Relaxed structures from a DFT study of the N vacancy at the threading edge (a-type) dislocation in GaN (P63mc)

They can include metastable forms and reference structures, such as a clean host or a free molecule. Learned potentials proposed many of the starting structures, and made any amorphous part.

The defect in the dipole's cell (Ga340N339, charge +1), relaxed in r2SCAN:
679
Lattice="27.1054 0 -0.0001 1.511 27.6512 -0.0001 0 0 10.3674" pbc="T T T"
Ga 16.196 1.611 0.003
Ga 19.529 1.559 0.002
Ga 22.872 1.613 0
Ga 12.828 1.76 0.003
Ga 26.258 1.76 0
Ga 2.563 1.936 0
Ga 9.434 1.939 0.002
Ga 4.126 4.737 0
Ga 7.87 4.747 0.001
Ga 17.972 9.804 -0.001
Ga 14.907 9.937 0
Ga 11.891 10.123 0.001
Ga 16.491 12.684 0
Ga 13.494 12.887 0.001
Ga 10.521 13.119 0.001
Ga 15.071 15.65 0.004
Ga 12.074 15.856 0.007
Ga 2.888 15.978 -0.001
Ga 9.041 16.012 0.004
Ga 5.963 16.056 0.001
Ga 16.729 18.389 0.013
Ga 13.7 18.594 0.015
Ga 1.262 18.688 0.001
Ga 10.622 18.742 0.008
Ga 4.371 18.797 0.002
Ga 7.503 18.814 0.004
Ga 23.207 21.143 0
Ga 15.597 21.275 0.018
Ga 26.495 21.339 -0.001
Ga 12.352 21.439 0.01
Ga 2.651 21.49 0
Ga 9.123 21.537 0.005
Ga 5.893 21.556 0.002
Ga 21.071 23.715 0
Ga 17.548 23.877 0.011
Ga 24.561 23.925 0.006
Ga 14.159 24.065 0.013
Ga 27.956 24.105 0.002
Ga 4.203 24.243 0.001
Ga 10.819 24.219 0.007
Ga 7.513 24.281 0.003
Ga 19.359 26.496 0.006
Ga 22.738 26.509 0
Ga 15.954 26.649 0.008
Ga 26.153 26.674 0.004
Ga 2.452 26.845 0.002
Ga 12.564 26.829 0.007
Ga 5.842 26.991 0.001
Ga 9.184 26.986 0.003
N 5.21 7.797 1.949
N 17.976 9.814 1.944
N 21.076 9.784 1.941
N 14.904 9.949 1.947
N 24.167 9.872 1.94
N 11.875 10.137 1.946
N 27.207 10.067 1.939
N 3.033 10.383 1.921
N 8.941 10.415 1.924
N 5.986 10.651 1.898
N 19.522 12.563 1.932
N 22.563 12.601 1.93
N 16.499 12.699 1.941
N 25.57 12.797 1.934
N 13.502 12.904 1.946
N 1.428 13.078 1.933
N 10.529 13.132 1.94
N 4.432 13.298 1.927
N 7.522 13.315 1.929
N 21.017 15.323 1.911
N 18.042 15.424 1.926
N 23.997 15.507 1.923
N 15.071 15.663 1.947
N 26.959 15.796 1.935
N 12.083 15.875 1.948
N 2.876 15.996 1.937
N 9.053 16.031 1.943
N 5.963 16.071 1.94
N 19.543 18.167 1.906
N 22.428 18.185 1.9
N 16.661 18.385 1.943
N 25.333 18.511 1.932
N 1.266 18.7 1.941
N 4.373 18.803 1.945
N 7.506 18.821 1.948
N 23.379 21.17 1.938
N 19.528 1.532 1.967
N 16.2 1.58 1.969
N 22.869 1.584 1.966
N 12.834 1.727 1.969
N 26.259 1.731 1.965
N 2.567 1.91 1.968
N 9.434 1.912 1.971
N 6.003 2.081 1.976
N 17.885 4.276 1.961
N 21.17 4.267 1.959
N 24.48 4.342 1.959
N 14.591 4.364 1.962
N 0.736 4.5 1.962
N 11.25 4.523 1.966
N 4.173 4.707 1.972
N 7.825 4.718 1.973
N 19.526 7.01 1.952
N 22.736 7.036 1.951
N 16.324 7.07 1.954
N 13.122 7.205 1.956
N 25.957 7.154 1.952
N 2.094 7.368 1.95
N 9.894 7.404 1.953
N 6.78 7.804 1.951
N 13.684 18.611 1.956
N 10.622 18.755 1.951
N 15.58 21.258 1.973
N 26.545 21.342 1.95
N 12.349 21.434 1.964
N 2.666 21.483 1.953
N 5.898 21.549 1.956
N 9.126 21.532 1.959
N 21.078 23.688 1.982
N 17.601 23.8 1.984
N 24.563 23.905 1.971
N 14.179 24.031 1.976
N 27.957 24.082 1.963
N 4.202 24.221 1.963
N 10.828 24.198 1.969
N 7.517 24.262 1.965
N 19.366 26.457 1.979
N 22.735 26.479 1.972
N 15.972 26.601 1.974
N 26.15 26.642 1.968
N 2.449 26.814 1.966
N 12.576 26.795 1.971
N 5.839 26.963 1.969
N 9.193 26.958 1.971
Ga 19.646 20.083 2.426
Ga 21.994 19.984 2.474
Ga 17.857 0.681 2.597
Ga 21.209 0.694 2.595
Ga 14.486 0.81 2.597
Ga 24.597 0.832 2.595
Ga 0.897 1.003 2.595
Ga 11.096 0.991 2.598
Ga 4.315 1.169 2.593
Ga 7.689 1.165 2.594
Ga 16.221 3.436 2.594
Ga 19.526 3.386 2.593
Ga 22.84 3.433 2.592
Ga 12.888 3.577 2.594
Ga 26.194 3.571 2.592
Ga 2.489 3.753 2.596
Ga 9.505 3.76 2.597
Ga 6 3.963 2.598
Ga 17.911 6.123 2.592
Ga 21.139 6.112 2.591
Ga 14.687 6.212 2.592
Ga 24.379 6.185 2.589
Ga 0.532 6.339 2.589
Ga 11.45 6.369 2.591
Ga 3.82 6.534 2.591
Ga 8.175 6.548 2.592
Ga 19.52 8.849 2.592
Ga 16.401 8.912 2.594
Ga 22.651 8.875 2.591
Ga 13.321 9.05 2.595
Ga 25.756 8.991 2.591
Ga 1.697 9.195 2.593
Ga 10.287 9.239 2.596
Ga 4.607 9.555 2.587
Ga 7.375 9.568 2.588
Ga 17.977 11.644 2.592
Ga 21.055 11.611 2.588
Ga 24.124 11.704 2.588
Ga 14.94 11.79 2.594
Ga 27.142 11.91 2.587
Ga 11.938 11.987 2.593
Ga 3 12.203 2.588
Ga 8.966 12.236 2.591
Ga 5.982 12.407 2.589
Ga 19.508 14.375 2.585
Ga 22.558 14.417 2.581
Ga 16.492 14.527 2.592
Ga 25.562 14.629 2.583
Ga 13.51 14.747 2.596
Ga 1.425 14.907 2.587
Ga 10.52 14.963 2.594
Ga 4.437 15.101 2.591
Ga 7.499 15.119 2.593
Ga 21.002 17.119 2.567
Ga 18.047 17.23 2.58
Ga 23.969 17.325 2.576
Ga 15.104 17.494 2.606
Ga 26.914 17.629 2.586
Ga 12.106 17.711 2.599
Ga 2.848 17.818 2.59
Ga 5.944 17.891 2.593
Ga 9.046 17.854 2.596
Ga 17.041 20.162 2.614
Ga 25.032 20.319 2.58
Ga 13.89 20.433 2.599
Ga 28.203 20.521 2.585
Ga 4.301 20.629 2.589
Ga 7.506 20.648 2.592
Ga 10.704 20.582 2.595
Ga 22.934 22.949 2.602
Ga 19.316 23.045 2.644
Ga 15.797 23.08 2.612
Ga 26.325 23.16 2.589
Ga 2.566 23.311 2.59
Ga 12.451 23.266 2.599
Ga 5.87 23.382 2.592
Ga 9.154 23.366 2.595
Ga 21.069 25.601 2.601
Ga 17.628 25.699 2.601
Ga 24.49 25.742 2.597
Ga 14.224 25.875 2.601
Ga 27.895 25.915 2.594
Ga 10.849 26.042 2.597
Ga 4.175 26.061 2.593
Ga 7.514 26.106 2.594
N 17.915 6.125 4.545
N 21.131 6.117 4.544
N 14.712 6.211 4.545
N 24.352 6.188 4.542
N 0.449 6.328 4.538
N 11.535 6.356 4.542
N 3.561 6.491 4.52
N 8.437 6.505 4.522
N 19.516 8.843 4.536
N 16.402 8.902 4.537
N 22.643 8.868 4.534
N 13.339 9.035 4.537
N 25.739 8.977 4.532
N 1.658 9.174 4.528
N 10.329 9.216 4.533
N 4.535 9.54 4.499
N 7.45 9.553 4.501
N 17.965 11.629 4.53
N 21.053 11.599 4.527
N 24.133 11.685 4.526
N 14.933 11.775 4.536
N 27.148 11.893 4.528
N 11.935 11.97 4.537
N 2.996 12.198 4.519
N 8.973 12.231 4.524
N 5.983 12.372 4.51
N 19.493 14.351 4.516
N 22.575 14.384 4.512
N 16.485 14.518 4.53
N 25.573 14.614 4.521
N 13.507 14.736 4.54
N 1.432 14.898 4.526
N 10.515 14.954 4.536
N 4.444 15.086 4.526
N 7.493 15.103 4.528
N 21.017 17.028 4.479
N 18.061 17.235 4.508
N 23.961 17.312 4.504
N 15.134 17.504 4.55
N 26.901 17.622 4.529
N 12.114 17.703 4.546
N 2.844 17.811 4.534
N 9.045 17.846 4.541
N 5.942 17.887 4.537
N 20.183 19.876 4.495
N 21.748 19.9 4.479
N 24.908 20.316 4.538
N 28.164 20.526 4.544
N 4.289 20.636 4.545
N 7.504 20.654 4.548
N 17.855 0.695 4.564
N 21.206 0.705 4.562
N 14.483 0.838 4.56
N 24.593 0.857 4.558
N 0.893 1.03 4.559
N 11.095 1.017 4.562
N 4.319 1.202 4.564
N 7.683 1.197 4.565
N 16.223 3.449 4.555
N 19.525 3.398 4.554
N 22.835 3.448 4.552
N 12.895 3.593 4.555
N 26.183 3.589 4.552
N 2.474 3.766 4.56
N 9.518 3.772 4.562
N 6 4.022 4.574
N 17.118 20.239 4.58
N 13.912 20.443 4.558
N 10.709 20.586 4.552
N 19.233 22.938 4.575
N 22.866 22.971 4.569
N 15.8 23.118 4.575
N 26.299 23.176 4.557
N 2.557 23.331 4.553
N 12.453 23.285 4.563
N 5.867 23.399 4.553
N 9.153 23.382 4.557
N 21.046 25.585 4.576
N 17.62 25.726 4.565
N 24.477 25.762 4.563
N 14.222 25.907 4.565
N 27.889 25.941 4.558
N 4.176 26.089 4.558
N 7.513 26.129 4.559
N 10.845 26.069 4.562
Ga 4.883 7.717 5.084
Ga 7.109 7.726 5.085
Ga 16.195 1.612 5.187
Ga 19.529 1.56 5.186
Ga 22.872 1.613 5.185
Ga 12.827 1.762 5.187
Ga 26.258 1.761 5.184
Ga 2.563 1.937 5.184
Ga 9.433 1.94 5.186
Ga 6.001 2.118 5.182
Ga 17.886 4.294 5.182
Ga 21.169 4.286 5.181
Ga 14.595 4.381 5.181
Ga 24.474 4.361 5.179
Ga 0.717 4.515 5.177
Ga 11.267 4.538 5.178
Ga 4.125 4.737 5.184
Ga 7.87 4.748 5.185
Ga 19.525 7.015 5.18
Ga 22.723 7.041 5.179
Ga 16.335 7.072 5.181
Ga 13.166 7.204 5.179
Ga 25.913 7.154 5.176
Ga 1.946 7.359 5.177
Ga 10.042 7.394 5.179
Ga 17.972 9.804 5.183
Ga 21.073 9.776 5.181
Ga 14.907 9.937 5.184
Ga 24.163 9.86 5.18
Ga 11.891 10.123 5.184
Ga 27.192 10.055 5.18
Ga 3.01 10.38 5.176
Ga 8.965 10.411 5.178
Ga 5.987 10.575 5.165
Ga 19.515 12.543 5.181
Ga 22.573 12.575 5.178
Ga 16.49 12.684 5.184
Ga 25.58 12.778 5.177
Ga 13.494 12.886 5.186
Ga 1.438 13.065 5.178
Ga 10.52 13.119 5.184
Ga 4.446 13.268 5.179
Ga 7.509 13.285 5.182
Ga 21.026 15.266 5.173
Ga 18.042 15.411 5.181
Ga 24.003 15.484 5.173
Ga 15.068 15.648 5.191
Ga 26.969 15.777 5.178
Ga 12.072 15.856 5.19
Ga 2.886 15.978 5.182
Ga 9.04 16.012 5.188
Ga 5.962 16.056 5.184
Ga 19.617 18.097 5.15
Ga 22.386 18.139 5.157
Ga 16.715 18.394 5.205
Ga 25.309 18.487 5.181
Ga 13.691 18.597 5.199
Ga 1.258 18.688 5.183
Ga 10.618 18.743 5.193
Ga 4.369 18.797 5.185
Ga 7.501 18.814 5.188
Ga 18.824 21.114 5.189
Ga 23.192 21.139 5.17
Ga 15.566 21.278 5.203
Ga 26.489 21.337 5.179
Ga 12.342 21.44 5.193
Ga 2.649 21.489 5.182
Ga 9.12 21.538 5.188
Ga 5.891 21.556 5.185
Ga 21.073 23.717 5.213
Ga 17.526 23.897 5.206
Ga 24.561 23.925 5.195
Ga 14.15 24.071 5.197
Ga 27.955 24.105 5.186
Ga 4.202 24.242 5.185
Ga 10.815 24.221 5.19
Ga 7.512 24.281 5.187
Ga 19.357 26.498 5.193
Ga 22.739 26.51 5.191
Ga 15.949 26.656 5.193
Ga 26.153 26.674 5.189
Ga 2.451 26.845 5.186
Ga 12.562 26.831 5.19
Ga 5.842 26.992 5.185
Ga 9.183 26.987 5.187
N 26.258 1.73 7.149
N 17.886 4.277 7.144
N 21.17 4.267 7.143
N 24.479 4.34 7.143
N 14.591 4.366 7.146
N 0.736 4.499 7.146
N 11.248 4.527 7.149
N 19.526 7.01 7.136
N 22.736 7.035 7.135
N 16.324 7.071 7.138
N 13.121 7.206 7.14
N 25.958 7.152 7.135
N 2.094 7.366 7.133
N 9.893 7.406 7.137
N 5.211 7.797 7.133
N 6.78 7.804 7.134
N 17.976 9.814 7.128
N 21.076 9.783 7.125
N 14.904 9.95 7.131
N 24.168 9.868 7.124
N 11.876 10.139 7.129
N 27.208 10.064 7.123
N 3.033 10.382 7.104
N 8.941 10.415 7.107
N 5.987 10.651 7.082
N 19.521 12.561 7.116
N 22.567 12.591 7.113
N 16.498 12.701 7.124
N 25.575 12.788 7.117
N 13.504 12.91 7.13
N 1.43 13.076 7.117
N 10.529 13.133 7.123
N 4.434 13.297 7.111
N 7.523 13.314 7.113
N 21.027 15.301 7.094
N 18.04 15.426 7.113
N 24.011 15.486 7.105
N 15.077 15.678 7.133
N 26.964 15.793 7.119
N 12.083 15.877 7.132
N 2.879 15.996 7.12
N 9.054 16.031 7.126
N 5.964 16.071 7.123
N 19.559 18.112 7.069
N 22.472 18.143 7.073
N 16.686 18.436 7.141
N 25.351 18.509 7.117
N 13.682 18.618 7.14
N 1.275 18.701 7.124
N 4.377 18.804 7.129
N 7.507 18.821 7.132
N 10.621 18.755 7.136
N 18.586 21.161 7.122
N 23.451 21.182 7.102
N 26.571 21.347 7.13
N 12.324 21.441 7.147
N 2.674 21.485 7.136
N 5.899 21.55 7.139
N 9.119 21.533 7.142
N 27.959 24.084 7.147
N 4.203 24.222 7.146
N 7.514 24.264 7.148
N 2.449 26.815 7.149
N 19.528 1.533 7.151
N 16.199 1.584 7.153
N 22.866 1.58 7.15
N 12.828 1.736 7.152
N 2.567 1.91 7.152
N 9.431 1.916 7.154
N 6.002 2.082 7.159
N 4.173 4.708 7.155
N 7.824 4.72 7.157
N 15.497 21.295 7.155
N 21.035 23.645 7.181
N 17.532 23.879 7.17
N 24.562 23.906 7.157
N 14.152 24.053 7.158
N 10.82 24.203 7.152
N 19.359 26.462 7.162
N 22.723 26.467 7.16
N 15.955 26.627 7.158
N 26.148 26.641 7.152
N 12.567 26.804 7.155
N 5.838 26.965 7.152
N 9.19 26.961 7.154
Ga 19.92 19.927 7.622
Ga 21.027 17.093 7.74
Ga 22.146 19.955 7.679
Ga 17.858 0.681 7.78
Ga 21.203 0.684 7.778
Ga 14.48 0.823 7.781
Ga 24.596 0.831 7.778
Ga 0.896 1.003 7.778
Ga 11.092 0.997 7.782
Ga 4.315 1.169 7.776
Ga 7.687 1.167 7.777
Ga 16.222 3.438 7.777
Ga 19.526 3.386 7.777
Ga 22.839 3.431 7.775
Ga 12.886 3.582 7.778
Ga 26.193 3.571 7.775
Ga 2.489 3.753 7.78
Ga 9.503 3.763 7.781
Ga 6 3.964 7.781
Ga 17.911 6.123 7.776
Ga 21.139 6.112 7.774
Ga 14.687 6.213 7.776
Ga 24.378 6.183 7.773
Ga 0.532 6.338 7.772
Ga 11.45 6.371 7.775
Ga 3.82 6.533 7.774
Ga 8.174 6.549 7.776
Ga 19.52 8.849 7.775
Ga 16.4 8.913 7.778
Ga 22.651 8.873 7.774
Ga 25.757 8.989 7.775
Ga 13.321 9.051 7.779
Ga 1.698 9.193 7.777
Ga 10.288 9.24 7.78
Ga 4.608 9.555 7.77
Ga 7.375 9.568 7.771
Ga 17.976 11.644 7.775
Ga 21.055 11.61 7.771
Ga 24.127 11.698 7.771
Ga 14.94 11.791 7.778
Ga 27.146 11.905 7.771
Ga 11.939 11.99 7.777
Ga 3.002 12.202 7.772
Ga 8.967 12.237 7.775
Ga 5.983 12.407 7.773
Ga 19.507 14.374 7.768
Ga 22.568 14.404 7.765
Ga 16.492 14.529 7.775
Ga 25.573 14.617 7.767
Ga 13.515 14.755 7.779
Ga 1.43 14.905 7.771
Ga 10.522 14.964 7.778
Ga 4.44 15.1 7.775
Ga 7.5 15.118 7.777
Ga 18.053 17.238 7.767
Ga 24.002 17.3 7.757
Ga 15.119 17.518 7.784
Ga 26.928 17.626 7.77
Ga 12.108 17.711 7.783
Ga 2.854 17.817 7.774
Ga 5.947 17.891 7.776
Ga 9.047 17.853 7.779
Ga 16.984 20.254 7.777
Ga 25.076 20.321 7.766
Ga 13.86 20.444 7.787
Ga 28.218 20.522 7.769
Ga 4.305 20.629 7.773
Ga 7.504 20.648 7.777
Ga 10.694 20.583 7.78
Ga 19.178 22.915 7.777
Ga 22.922 22.94 7.777
Ga 15.771 23.114 7.787
Ga 26.326 23.162 7.771
Ga 2.567 23.313 7.773
Ga 12.441 23.272 7.782
Ga 5.869 23.382 7.776
Ga 9.15 23.367 7.778
Ga 21.043 25.562 7.779
Ga 17.612 25.72 7.787
Ga 24.485 25.741 7.779
Ga 14.215 25.89 7.784
Ga 27.895 25.916 7.777
Ga 10.845 26.046 7.78
Ga 4.175 26.062 7.776
Ga 7.513 26.108 7.777
N 17.855 0.694 9.748
N 21.205 0.705 9.744
N 14.484 0.835 9.747
N 24.593 0.857 9.741
N 0.893 1.03 9.742
N 11.096 1.016 9.746
N 4.319 1.201 9.747
N 7.684 1.197 9.749
N 16.223 3.449 9.739
N 19.525 3.397 9.738
N 22.835 3.448 9.736
N 12.896 3.591 9.74
N 26.183 3.589 9.736
N 2.475 3.766 9.744
N 9.518 3.772 9.746
N 17.915 6.125 9.729
N 21.131 6.116 9.727
N 14.712 6.21 9.729
N 24.352 6.187 9.725
N 0.449 6.328 9.722
N 11.535 6.356 9.726
N 3.561 6.491 9.704
N 8.437 6.505 9.705
N 19.516 8.843 9.72
N 16.402 8.902 9.721
N 22.644 8.867 9.718
N 13.339 9.035 9.721
N 25.74 8.976 9.715
N 1.658 9.173 9.712
N 10.33 9.216 9.716
N 4.535 9.54 9.683
N 7.45 9.552 9.684
N 17.966 11.629 9.714
N 21.054 11.598 9.71
N 24.135 11.683 9.71
N 14.934 11.776 9.719
N 27.15 11.891 9.712
N 11.936 11.97 9.72
N 2.997 12.198 9.703
N 8.973 12.231 9.708
N 5.984 12.372 9.694
N 19.497 14.348 9.699
N 22.58 14.379 9.697
N 16.487 14.52 9.714
N 25.579 14.609 9.706
N 13.51 14.738 9.723
N 1.435 14.897 9.71
N 10.517 14.954 9.719
N 4.446 15.086 9.71
N 7.494 15.103 9.712
N 21.031 17.02 9.661
N 18.082 17.237 9.695
N 23.978 17.301 9.689
N 15.145 17.507 9.726
N 26.908 17.621 9.713
N 12.12 17.704 9.73
N 2.847 17.811 9.718
N 9.047 17.847 9.725
N 5.944 17.887 9.721
N 20.269 19.841 9.704
N 21.809 19.876 9.717
N 24.919 20.318 9.725
N 28.169 20.527 9.729
N 4.291 20.636 9.73
N 10.715 20.586 9.738
N 7.506 20.654 9.732
N 22.867 22.965 9.748
N 26.3 23.175 9.74
N 2.558 23.331 9.737
N 12.457 23.284 9.748
N 5.868 23.399 9.737
N 9.155 23.381 9.741
N 24.476 25.762 9.746
N 27.889 25.942 9.742
N 4.176 26.089 9.742
N 7.514 26.129 9.743
N 10.846 26.068 9.747
N 6.001 4.022 9.758
N 17.169 20.244 9.757
N 13.929 20.443 9.75
N 19.235 22.913 9.78
N 15.809 23.115 9.76
N 21.044 25.583 9.755
N 17.625 25.718 9.759
N 14.224 25.904 9.751
Ga 4.883 7.716 10.268
Ga 7.109 7.726 10.269
Ga 5.988 10.575 10.349
Ga 18.906 21.073 10.294
Ga 6.002 2.118 10.366
Ga 17.886 4.293 10.366
Ga 21.169 4.285 10.365
Ga 14.596 4.381 10.365
Ga 24.474 4.361 10.363
Ga 0.717 4.515 10.361
Ga 11.267 4.537 10.362
Ga 19.524 7.014 10.364
Ga 22.723 7.041 10.362
Ga 16.335 7.072 10.365
Ga 13.167 7.204 10.363
Ga 25.913 7.154 10.36
Ga 1.947 7.358 10.361
Ga 10.042 7.394 10.363
Ga 21.074 9.775 10.364
Ga 24.164 9.859 10.364
Ga 27.192 10.054 10.364
Ga 3.01 10.38 10.359
Ga 8.966 10.411 10.362
Ga 19.516 12.541 10.364
Ga 22.575 12.572 10.363
Ga 25.582 12.776 10.362
Ga 1.438 13.064 10.362
Ga 4.447 13.268 10.363
Ga 7.509 13.285 10.365
Ga 21.031 15.261 10.357
Ga 18.047 15.409 10.361
Ga 24.01 15.477 10.358
Ga 26.972 15.776 10.362
Ga 19.641 18.082 10.361
Ga 22.407 18.116 10.354
Ga 25.317 18.487 10.364
